Relaxed crystal structures

TiSi2 (P6222), relaxed in PBEsol:
{"group": "P6_222", "cell": {"a": 4.687, "c": 6.536}, "sites": [["Ti", "3c", 0.5, 0, 0], ["Si", "6i", 0.1627, 0.3254, 0]]}
